Relaxed structures from a DFT study of As on Si's site next to interstitial C in Si (Fd-3m)

They can include metastable forms and reference structures, such as a clean host or a free molecule. Learned potentials proposed many of the starting structures, and made any amorphous part.

A periodic cell (AsCSi255, charge +1), relaxed in HSE06:
257
Lattice="-10.8781 10.8781 10.8781 10.8781 -10.8781 10.8781 10.8781 10.8781 -10.8781" pbc="T T T"
Si 9.517 12.237 -6.795
Si 8.186 8.164 -5.486
Si 10.875 10.876 -5.433
Si 9.512 4.082 -4.075
Si 6.844 6.793 -4.146
Si 12.234 6.8 -4.08
Si 9.509 9.515 -4.081
Si 6.792 12.235 -4.088
Si 14.961 4.108 -4.047
Si 5.495 8.175 -2.841
Si 5.434 2.727 -2.714
Si 10.867 2.734 -2.703
Si 16.321 2.732 -2.704
Si 8.146 5.45 -2.726
Si 13.593 5.459 -2.702
Si 10.87 8.157 -2.722
Si 8.137 10.869 -2.72
Si 5.435 13.59 -2.722
Si 3.978 6.968 -1.563
Si 12.231 4.093 -1.35
Si 6.715 4.168 -1.358
Si 9.506 6.804 -1.361
Si 6.773 9.498 -1.363
Si 12.232 9.508 -1.356
Si 4.066 12.232 -1.366
Si 9.501 12.223 -1.355
Si 1.364 14.946 -1.361
Si 6.787 14.949 -1.356
Si 4.068 17.672 -1.356
Si 9.48 1.398 -1.35
Si 14.959 1.371 -1.349
Si 1.34 4.059 -1.339
C 2.72 8.13 -1.069
Si 0.011 0.004 -0.002
Si 5.43 0.007 0.006
Si 10.855 0.023 -0.001
Si 16.323 0.008 0.002
Si 2.731 2.723 0.01
Si 13.594 2.73 0.004
Si 8.099 2.777 -0.006
Si 0.022 5.48 0.009
Si 10.866 5.45 0.003
Si 5.289 5.576 -0.032
Si 8.144 8.162 0.001
Si 0.165 10.723 -0.024
Si 5.404 10.855 0
Si 10.868 10.866 -0.002
Si 2.722 13.59 0.005
Si 8.14 13.583 0.003
Si 0.01 16.307 0.002
Si 5.429 16.311 0.001
Si 2.687 8.175 0.667
Si 4.07 -1.357 1.359
Si 9.506 -1.35 1.354
Si 1.358 1.365 1.366
Si 6.781 1.381 1.357
Si 12.226 1.371 1.356
Si 17.686 1.37 1.355
Si -1.341 4.091 1.363
Si 4.056 4.117 1.366
Si 9.493 4.099 1.355
Si 14.959 4.093 1.353
Si 6.752 6.829 1.353
Si 12.231 6.808 1.358
Si -1.318 9.496 1.359
Si 9.508 9.515 1.365
Si 1.381 12.209 1.363
Si 6.776 12.221 1.362
Si -1.344 14.936 1.355
Si 4.075 14.954 1.367
Si 1.368 17.672 1.358
Si -1.348 20.398 1.353
Si 1.248 6.684 1.631
Si 4.157 9.653 1.612
Si 2.721 0.005 2.726
Si 8.146 0.013 2.708
Si 13.594 0.006 2.706
Si 19.049 0.006 2.704
Si 0.003 2.721 2.732
Si 5.427 2.742 2.718
Si 10.862 2.735 2.707
Si 16.322 2.734 2.704
Si -2.715 5.444 2.728
Si 8.124 5.454 2.711
Si 13.597 5.455 2.708
Si 10.869 8.157 2.724
Si -2.692 10.865 2.714
Si 8.15 10.874 2.726
Si 0.011 13.577 2.717
Si 5.433 13.597 2.729
Si -2.707 16.306 2.706
Si 2.719 16.314 2.727
Si 0.015 19.038 2.708
Si 5.48 8.152 2.83
Si 2.733 5.37 2.855
Si -0.069 8.175 2.852
Si 2.698 10.964 2.862
Si 17.69 -1.357 4.049
Si 14.958 1.376 4.049
Si 4.078 -4.078 4.084
Si 1.359 -1.358 4.082
Si 6.782 -1.354 4.058
Si 12.231 -1.358 4.061
Si 4.078 1.368 4.085
Si 9.51 1.369 4.064
Si -4.078 4.079 4.08
Si 6.792 4.086 4.087
Si 12.23 4.101 4.054
Si 4.083 6.795 4.15
Si 9.502 6.8 4.079
Si -4.067 9.516 4.08
Si 6.833 9.532 4.144
Si 12.235 9.514 4.08
Si -1.353 12.233 4.085
Si 9.514 12.236 4.079
Si 1.36 14.95 4.084
Si -1.339 17.671 4.054
Si 1.345 4.026 4.16
Si -1.409 6.784 4.158
Si 1.352 9.529 4.152
Si 4.092 12.298 4.164
Si 5.439 -5.436 5.445
Si 2.719 -2.718 5.442
Si 8.137 -2.722 5.403
Si 13.615 -2.712 5.408
Si 5.444 0.003 5.44
Si 10.874 0.009 5.412
Si 16.333 0.019 5.386
Si -2.72 2.72 5.442
Si 8.158 2.72 5.438
Si 13.6 2.748 5.395
Si -5.44 5.438 5.442
Si 10.87 5.436 5.435
Si 13.595 8.156 5.44
Si -5.435 10.877 5.435
Si 10.873 10.874 5.438
Si -2.717 13.598 5.438
Si 8.154 13.595 5.439
Si -0.003 16.316 5.438
Si 2.725 2.684 5.49
Si -0.009 5.43 5.48
Si 5.45 5.427 5.48
Si -2.753 8.164 5.487
Si 2.717 8.16 5.489
Si 8.179 8.154 5.478
Si -0.015 10.893 5.483
Si 5.444 10.888 5.478
Si 2.712 13.637 5.493
Si 12.19 -4.069 6.711
Si 9.492 -1.358 6.74
Si 14.98 -1.326 6.737
Si 12.235 1.4 6.735
Si 6.804 -4.073 6.796
Si 4.082 -1.358 6.799
Si 1.353 1.335 6.829
Si 6.812 1.355 6.805
Si -1.371 4.068 6.823
Si 4.084 4.065 6.828
Si 9.521 4.07 6.804
Si 14.953 4.075 6.793
Si -4.103 6.794 6.826
Si 1.354 6.794 6.832
Si 6.809 6.794 6.827
Si 12.234 6.795 6.796
Si -1.375 9.524 6.828
Si 4.083 9.525 6.831
Si 9.534 9.52 6.822
Si -4.081 12.244 6.797
Si 6.806 12.248 6.823
Si 1.355 12.252 6.829
As 13.593 -5.504 8.053
Si 10.833 -2.722 8.092
Si 13.619 0.067 8.059
Si 8.168 -5.431 8.16
Si 5.446 -2.716 8.157
Si 2.722 -0.017 8.174
Si 8.182 -0.014 8.157
Si -0.009 2.705 8.174
Si 5.452 2.704 8.173
Si 10.891 2.704 8.154
Si -2.731 5.435 8.173
Si 2.721 5.43 8.178
Si 8.172 5.427 8.172
Si 13.594 5.433 8.155
Si -5.455 8.159 8.173
Si -0.009 8.162 8.179
Si 5.446 8.157 8.177
Si 10.889 8.154 8.169
Si -2.735 10.89 8.176
Si 2.717 10.887 8.179
Si 8.168 10.883 8.171
Si 12.399 -1.481 9.285
Si 9.528 -9.51 9.527
Si 6.808 -6.786 9.524
Si 4.083 -4.066 9.524
Si 9.529 -4.062 9.516
Si 6.813 -1.364 9.517
Si 4.085 1.346 9.525
Si 9.619 1.265 9.524
Si 6.84 4.038 9.527
Si 1.355 4.068 9.527
Si -1.37 6.797 9.528
Si 4.09 6.787 9.529
Si 9.529 6.792 9.525
Si -9.511 9.518 9.52
Si -4.093 9.522 9.526
Si 1.349 9.53 9.53
Si 6.807 9.522 9.529
Si -6.804 12.239 9.515
Si 8.17 -8.144 10.881
Si 5.445 -5.427 10.878
Si 2.718 -2.718 10.881
Si 8.169 -2.719 10.887
Si 5.45 -0.011 10.88
Si 2.721 2.707 10.878
Si 8.224 2.656 10.869
Si -0.009 5.431 10.879
Si 5.465 5.414 10.874
Si -8.159 8.157 10.88
Si -2.73 8.161 10.881
Si 2.72 8.158 10.876
Si 8.169 8.156 10.878
Si 6.805 -4.076 12.245
Si 4.085 -1.369 12.235
Si 1.356 1.345 12.229
Si 6.824 1.34 12.231
Si -1.373 4.068 12.231
Si 4.089 4.066 12.227
Si -4.091 6.798 12.234
Si 1.355 6.796 12.228
Si 6.809 6.79 12.23
Si 4.08 9.522 12.23
Si 5.443 -2.72 13.604
Si 2.716 -0.017 13.584
Si -0.011 2.703 13.579
Si 5.453 2.703 13.579
Si -2.73 5.433 13.586
Si 2.723 5.432 13.574
Si -5.452 8.158 13.59
Si -0.005 8.162 13.581
Si 5.447 8.158 13.578
Si 4.09 1.334 14.927
Si 1.357 4.065 14.917
Si 6.809 4.064 14.938
Si -1.372 6.802 14.93
Si 4.081 6.796 14.927
Si 4.079 -4.079 14.959
Si -4.082 4.081 14.96
Si 2.701 2.679 16.26
Si -0.018 5.411 16.265
Si 5.452 5.444 16.276
Si 4.115 4 17.57
Si 4.081 -1.362 17.673
Si 1.362 1.354 17.671
Si -1.365 4.085 17.667
Si 2.721 -0.002 19.032
Si -0.005 2.722 19.019

A periodic cell (AsCSi255, net moment 1 μB), relaxed in HSE06:
257
Lattice="-10.8781 10.8781 10.8781 10.8781 -10.8781 10.8781 10.8781 10.8781 -10.8781" pbc="T T T"
Si 10.873 10.872 -10.867
Si 9.567 9.528 -9.441
Si 10.912 8.157 -8.108
Si 8.168 10.888 -8.118
Si 9.531 6.794 -6.771
Si 6.802 9.521 -6.774
Si 5.439 5.432 -5.423
Si 10.89 5.428 -5.426
Si 8.165 8.158 -5.423
Si 5.436 10.886 -5.425
Si 6.805 6.792 -4.07
Si 12.251 6.792 -4.073
Si 9.528 9.521 -4.072
Si 6.802 12.247 -4.073
Si 8.176 5.421 -2.724
Si 13.606 5.426 -2.716
Si 5.435 8.161 -2.722
Si 10.889 8.155 -2.72
Si 8.166 10.886 -2.72
Si 5.437 13.608 -2.721
Si 6.81 4.066 -1.368
Si 12.255 4.053 -1.363
Si 17.672 4.069 -1.356
Si 4.077 6.794 -1.368
Si 9.531 6.787 -1.368
Si 14.959 6.792 -1.356
Si 6.803 9.52 -1.368
Si 4.072 12.247 -1.369
Si 2.714 2.703 -0.018
Si 8.174 2.705 -0.011
Si 13.621 2.678 -0.022
Si 19.03 2.72 0.016
Si 5.443 5.43 -0.019
Si 10.892 5.423 -0.011
Si 16.316 5.431 0.005
Si 2.714 8.161 -0.019
Si 8.167 8.154 -0.019
Si 5.436 10.883 -0.019
Si 2.71 13.608 -0.015
Si 2.713 19.038 0.004
Si 16.351 0.074 0.12
Si 6.803 1.353 1.348
Si 4.078 4.061 1.325
Si 9.526 4.071 1.347
Si 1.345 6.8 1.33
Si 6.802 6.794 1.334
Si 12.243 6.794 1.348
Si 4.074 9.522 1.335
Si 9.536 9.519 1.325
Si 1.35 12.247 1.34
Si 6.797 12.252 1.33
Si 4.072 14.979 1.334
Si 4.078 -1.359 1.361
Si 9.534 -1.358 1.356
Si 14.961 -1.364 1.392
Si 12.248 1.349 1.355
Si 1.359 1.358 1.361
Si -1.359 4.082 1.362
Si 14.955 4.063 1.356
Si -1.363 14.96 1.366
Si 1.349 17.681 1.362
Si 17.691 1.425 1.455
Si 5.439 -2.719 2.719
Si 2.722 0.002 2.724
Si 8.166 0.005 2.714
Si 13.596 0.001 2.739
Si -0.001 2.719 2.722
Si 5.436 2.712 2.696
Si 10.882 2.715 2.712
Si -2.717 5.443 2.725
Si 2.701 5.414 2.659
Si 8.161 5.436 2.695
Si 13.592 5.431 2.714
Si -0.029 8.159 2.677
Si 5.439 8.158 2.681
Si 10.885 8.161 2.696
Si 2.711 10.886 2.686
Si 8.183 10.896 2.659
Si 0 13.597 2.718
Si 5.438 13.625 2.678
Si 2.714 16.317 2.715
Si 10.834 -2.712 2.777
Si 16.317 -2.72 2.753
Si 16.309 2.763 2.777
Si -2.707 16.304 2.758
Si 6.798 4.071 4.044
Si 4.057 6.769 3.991
Si 9.526 6.799 4.044
Si 1.313 9.534 4.013
Si 6.828 9.54 3.992
Si 4.063 12.283 4.014
Si 9.487 -4.084 4.113
Si 14.954 -4.083 4.104
Si 1.386 -1.354 4.11
Si 6.802 -1.357 4.074
Si 12.229 -1.352 4.1
Si -1.347 1.368 4.103
Si 4.083 1.368 4.077
Si 9.515 1.372 4.081
Si 14.949 1.368 4.1
Si -4.075 4.11 4.113
Si 1.364 4.082 4.069
Si 12.225 4.082 4.081
Si -1.352 6.804 4.078
Si 14.954 6.795 4.074
Si -4.077 9.518 4.076
Si 12.229 9.514 4.077
Si -1.355 12.234 4.081
Si 9.515 12.232 4.069
Si -4.075 14.944 4.107
Si 6.793 14.949 4.078
Si 1.363 14.951 4.081
Si 4.079 17.674 4.076
Si 2.656 8.121 5.292
Si 5.475 10.94 5.293
Si 5.443 0.006 5.433
Si 10.866 0.014 5.448
Si 2.725 2.733 5.438
Si 8.147 2.74 5.435
Si 13.583 2.731 5.448
Si 0.017 5.446 5.439
Si 5.412 5.428 5.362
Si 10.857 5.45 5.435
Si -2.713 8.163 5.436
Si 8.169 8.185 5.362
Si 13.591 8.154 5.433
Si 0.013 10.88 5.438
Si 10.864 10.871 5.438
Si 2.717 13.583 5.438
Si 8.151 13.579 5.439
Si 5.433 16.31 5.436
Si 10.865 -5.447 5.453
Si 2.738 -2.723 5.455
Si 8.136 -2.718 5.458
Si 13.589 -2.718 5.453
Si 0.014 0.007 5.456
Si -2.712 2.732 5.453
Si -5.441 5.461 5.458
Si -5.436 10.859 5.454
Si -2.709 13.585 5.452
Si 4.168 9.428 6.473
Si 6.642 6.955 6.652
Si 6.781 -4.085 6.806
Si 12.228 -4.083 6.805
Si 4.093 -1.355 6.801
Si 9.507 -1.354 6.802
Si 14.944 -1.347 6.806
Si 1.373 1.374 6.807
Si 6.796 1.371 6.794
Si 12.197 1.4 6.807
Si -1.347 4.093 6.803
Si 4.094 4.097 6.791
Si 14.951 4.09 6.802
Si 9.426 4.171 6.807
Si -4.075 6.816 6.806
Si 1.38 6.819 6.79
Si 12.226 6.801 6.794
Si -1.347 9.517 6.795
Si 9.5 9.503 6.791
Si -4.073 12.225 6.806
Si 1.436 12.161 6.816
Si 6.778 12.216 6.79
Si -6.802 14.947 6.807
Si -1.331 14.928 6.808
Si 4.08 14.944 6.795
C 5.384 8.212 7.179
Si 8.008 5.589 8.136
Si 2.887 10.71 8.093
Si 0.046 13.551 8.147
Si 8.146 -5.448 8.157
Si 13.589 -5.447 8.159
Si 5.433 -2.721 8.166
Si 10.867 -2.718 8.157
Si 2.732 0.007 8.156
Si 8.149 0.009 8.158
Si 13.572 0.025 8.154
Si 0.017 2.739 8.166
Si 5.438 2.73 8.158
Si 10.817 2.78 8.151
Si 13.588 5.448 8.158
Si -2.712 5.451 8.157
Si 2.753 5.468 8.162
Si -5.439 8.164 8.166
Si 0.013 8.16 8.159
Si 10.867 8.159 8.158
Si 8.129 10.844 8.162
Si -2.707 10.869 8.162
Si -5.437 13.586 8.158
Si 5.437 13.584 8.159
As 4.993 8.605 8.997
Si 12.225 -6.811 9.513
Si 9.504 -4.082 9.509
Si 1.374 -1.358 9.509
Si 6.789 -1.355 9.515
Si 12.228 -1.353 9.509
Si -1.349 1.372 9.513
Si 4.083 1.369 9.522
Si 9.505 1.375 9.513
Si -4.078 4.093 9.509
Si 1.38 4.104 9.528
Si 6.79 4.1 9.513
Si 12.222 4.092 9.513
Si -6.805 6.808 9.515
Si -1.35 6.803 9.522
Si 9.498 6.807 9.513
Si -4.073 9.516 9.522
Si 1.421 9.481 9.502
Si 12.228 9.514 9.522
Si -6.801 12.223 9.509
Si -1.334 12.22 9.515
Si 4.116 12.175 9.502
Si 9.493 12.218 9.528
Si 3.995 6.646 9.793
Si 6.953 9.602 9.794
Si 10.866 -5.442 10.863
Si 2.725 -2.721 10.875
Si 8.143 -2.721 10.865
Si 0.016 0.005 10.86
Si 5.437 0.005 10.882
Si 10.867 0.009 10.863
Si -2.718 2.731 10.863
Si 2.725 2.724 10.889
Si 8.154 2.735 10.874
Si -0.001 5.445 10.894
Si 10.862 5.443 10.873
Si -5.438 5.454 10.866
Si -2.712 8.159 10.883
Si -5.439 10.872 10.875
Si 0.041 10.854 10.857
Si 5.474 5.348 10.998
Si 2.645 8.124 10.998
Si 8.25 8.122 10.998
Si 6.797 -4.082 12.239
Si 4.078 -1.359 12.24
Si 9.496 -1.354 12.211
Si 1.361 1.36 12.239
Si 6.794 1.37 12.24
Si -1.363 4.077 12.24
Si -4.078 6.8 12.239
Si 4.069 4.031 12.315
Si 1.294 6.784 12.333
Si 6.81 6.787 12.298
Si 5.438 -2.721 13.597
Si 2.717 -0.003 13.602
Si 8.158 0.005 13.593
Si 0 2.719 13.6
Si 5.44 2.685 13.648
Si -2.724 5.436 13.603
Si 2.709 5.429 13.638
Si 4.073 1.333 14.988
Si 1.351 4.066 14.981
Si 2.711 2.705 16.334
Si 4.074 -1.374 17.68
Si 1.345 1.346 17.685
Si -1.374 4.065 17.681
Si 2.712 -0.014 19.035
Si -0.02 2.702 19.044

A periodic cell (AsCSi255, charge -1), relaxed in HSE06:
257
Lattice="-10.8781 10.8781 10.8781 10.8781 -10.8781 10.8781 10.8781 10.8781 -10.8781" pbc="T T T"
Si 10.869 10.872 -10.867
Si 9.569 9.527 -9.436
Si 10.915 8.159 -8.104
Si 8.169 10.89 -8.118
Si 9.533 6.794 -6.769
Si 6.803 9.522 -6.773
Si 5.439 5.432 -5.422
Si 10.892 5.427 -5.426
Si 8.166 8.159 -5.422
Si 5.437 10.887 -5.424
Si 6.806 6.792 -4.069
Si 12.253 6.791 -4.071
Si 9.529 9.522 -4.07
Si 6.803 12.249 -4.072
Si 8.178 5.419 -2.724
Si 13.609 5.422 -2.718
Si 5.436 8.162 -2.721
Si 10.89 8.155 -2.719
Si 8.168 10.888 -2.718
Si 5.437 13.61 -2.721
Si 12.258 4.047 -1.365
Si 6.81 4.065 -1.367
Si 17.67 4.065 -1.356
Si 4.076 6.794 -1.367
Si 9.532 6.787 -1.367
Si 14.962 6.79 -1.359
Si 6.804 9.522 -1.367
Si 4.072 12.248 -1.368
Si 2.713 2.704 -0.017
Si 8.177 2.702 -0.015
Si 13.626 2.672 -0.024
Si 19.03 2.717 0.017
Si 5.445 5.431 -0.017
Si 10.896 5.42 -0.015
Si 16.317 5.429 0.006
Si 2.714 8.162 -0.016
Si 8.166 8.153 -0.017
Si 5.435 10.883 -0.016
Si 2.707 13.612 -0.019
Si 2.711 19.039 0.005
Si 16.352 0.072 0.13
Si 6.804 1.348 1.341
Si 4.076 4.063 1.326
Si 9.526 4.071 1.344
Si 1.346 6.799 1.331
Si 6.8 6.797 1.339
Si 12.249 6.793 1.341
Si 4.077 9.521 1.339
Si 9.534 9.521 1.326
Si 1.349 12.248 1.337
Si 6.798 12.251 1.331
Si 4.072 14.985 1.326
Si 4.078 -1.359 1.362
Si 9.536 -1.358 1.356
Si 14.96 -1.363 1.397
Si 12.25 1.347 1.356
Si 1.357 1.358 1.36
Si -1.36 4.08 1.361
Si 14.955 4.061 1.356
Si -1.364 14.962 1.366
Si 1.347 17.681 1.362
Si 17.687 1.427 1.459
Si 5.439 -2.719 2.72
Si 2.722 0.005 2.726
Si 8.167 0.004 2.712
Si 13.597 0.001 2.742
Si 0.001 2.722 2.724
Si 5.439 2.707 2.686
Si 10.883 2.714 2.71
Si -2.715 5.444 2.727
Si 2.71 5.423 2.667
Si 8.163 5.434 2.691
Si 13.593 5.431 2.712
Si -0.034 8.162 2.668
Si 5.438 8.159 2.692
Si 10.89 8.158 2.686
Si 2.709 10.888 2.682
Si 8.175 10.888 2.667
Si -0.001 13.598 2.717
Si 5.435 13.631 2.668
Si 2.713 16.318 2.714
Si 10.831 -2.714 2.781
Si 16.317 -2.719 2.756
Si 16.311 2.766 2.781
Si -2.707 16.304 2.761
Si 6.793 4.067 4.031
Si 4.058 6.772 4.012
Si 9.53 6.804 4.031
Si 1.309 9.53 4
Si 6.826 9.539 4.012
Si 4.067 12.288 4
Si 9.484 -4.085 4.117
Si 14.953 -4.083 4.105
Si 1.389 -1.353 4.113
Si 6.801 -1.355 4.075
Si 12.227 -1.352 4.103
Si -1.347 1.369 4.104
Si 4.083 1.373 4.076
Si 9.514 1.374 4.081
Si 14.949 1.37 4.103
Si -4.074 4.113 4.116
Si 1.368 4.087 4.07
Si 12.224 4.083 4.081
Si -1.347 6.805 4.077
Si 14.953 6.796 4.075
Si -4.076 9.518 4.077
Si 12.224 9.514 4.076
Si -1.353 12.233 4.082
Si 9.511 12.229 4.07
Si -4.075 14.943 4.109
Si 1.365 14.95 4.082
Si 6.792 14.945 4.077
Si 4.079 17.673 4.077
Si 2.657 8.148 5.297
Si 5.449 10.94 5.297
Si 5.443 0.01 5.433
Si 10.864 0.015 5.449
Si 2.731 2.742 5.443
Si 8.144 2.745 5.429
Si 13.583 2.733 5.449
Si 5.436 5.428 5.368
Si 0.027 5.453 5.444
Si 10.852 5.453 5.429
Si -2.709 8.164 5.436
Si 8.169 8.161 5.368
Si 13.588 8.154 5.433
Si 0.019 10.878 5.433
Si 10.855 10.867 5.443
Si 2.72 13.578 5.433
Si 8.145 13.571 5.444
Si 5.433 16.306 5.436
Si 10.862 -5.45 5.455
Si 2.739 -2.723 5.456
Si 8.133 -2.718 5.46
Si 13.588 -2.718 5.454
Si 0.016 0.01 5.459
Si -2.709 2.735 5.455
Si -5.441 5.464 5.46
Si -5.437 10.858 5.456
Si -2.708 13.583 5.452
Si 4.203 9.394 6.48
Si 6.612 6.984 6.654
Si 6.78 -4.087 6.806
Si 12.226 -4.084 6.806
Si 4.093 -1.353 6.801
Si 9.505 -1.353 6.804
Si 14.944 -1.346 6.807
Si 1.376 1.379 6.806
Si 6.794 1.378 6.793
Si 12.193 1.404 6.809
Si -1.341 4.097 6.803
Si 4.102 4.112 6.79
Si 14.95 4.093 6.804
Si 9.414 4.183 6.804
Si -4.072 6.817 6.806
Si 1.395 6.828 6.788
Si 12.219 6.803 6.793
Si -1.34 9.516 6.794
Si 9.486 9.496 6.79
Si 1.451 12.146 6.816
Si -4.071 12.223 6.807
Si 6.77 12.202 6.788
Si -6.803 14.946 6.808
Si -1.326 14.924 6.81
Si 4.081 14.937 6.794
C 5.387 8.208 7.166
Si 10.809 2.788 8.146
Si 7.989 5.608 8.119
Si 2.912 10.685 8.084
Si 0.056 13.541 8.14
Si 8.144 -5.451 8.158
Si 13.587 -5.449 8.16
Si 5.433 -2.72 8.163
Si 10.865 -2.717 8.158
Si 2.733 0.011 8.157
Si 8.145 0.014 8.156
Si 13.57 0.027 8.154
Si 0.024 2.747 8.168
Si 5.437 2.738 8.158
Si -2.708 5.453 8.158
Si 2.775 5.49 8.167
Si 13.584 5.452 8.156
Si -5.439 8.164 8.163
Si 0.021 8.16 8.159
Si 10.859 8.16 8.158
Si 8.108 10.824 8.168
Si -2.703 10.866 8.16
Si -5.436 13.585 8.159
Si 5.438 13.576 8.159
As 5.022 8.576 8.963
Si 12.22 -6.815 9.512
Si 9.503 -4.083 9.509
Si 1.375 -1.356 9.509
Si 6.786 -1.352 9.513
Si 12.227 -1.352 9.51
Si -1.344 1.377 9.512
Si 4.084 1.373 9.523
Si 9.502 1.381 9.511
Si -4.076 4.094 9.509
Si 1.392 4.118 9.523
Si 6.791 4.111 9.511
Si 12.217 4.095 9.511
Si -6.807 6.811 9.513
Si -1.345 6.805 9.522
Si 9.486 6.806 9.511
Si -4.071 9.514 9.519
Si 1.434 9.479 9.502
Si 12.224 9.513 9.523
Si -6.803 12.222 9.509
Si -1.328 12.217 9.513
Si 4.118 12.163 9.502
Si 9.48 12.205 9.523
Si 4.006 6.661 9.811
Si 6.937 9.592 9.812
Si 10.866 -5.442 10.864
Si 2.729 -2.721 10.871
Si 8.138 -2.72 10.861
Si 0.015 0.006 10.861
Si 5.436 0.008 10.883
Si 10.863 0.013 10.86
Si -2.717 2.731 10.864
Si 2.725 2.728 10.889
Si 8.149 2.741 10.872
Si 0.003 5.446 10.895
Si 10.856 5.448 10.871
Si -5.439 5.459 10.861
Si -2.71 8.159 10.884
Si 0.047 10.849 10.854
Si -5.438 10.868 10.871
Si 5.471 5.347 11.007
Si 2.647 8.124 11.008
Si 8.251 8.126 11.007
Si 6.797 -4.082 12.239
Si 4.078 -1.359 12.24
Si 9.49 -1.353 12.204
Si 1.361 1.363 12.238
Si 6.794 1.372 12.24
Si -1.361 4.079 12.239
Si -4.077 6.8 12.239
Si 4.071 4.029 12.32
Si 1.292 6.788 12.337
Si 6.811 6.786 12.302
Si 5.438 -2.72 13.598
Si 2.714 -0.003 13.604
Si 8.158 0.006 13.592
Si -0.002 2.718 13.602
Si -2.724 5.434 13.605
Si 2.707 5.428 13.638
Si 5.438 2.683 13.653
Si 4.072 1.33 14.991
Si 1.35 4.066 14.982
Si 2.709 2.703 16.337
Si 4.072 -1.374 17.68
Si 1.34 1.343 17.684
Si -1.378 4.06 17.681
Si 2.708 -0.014 19.035
Si -0.028 2.695 19.046
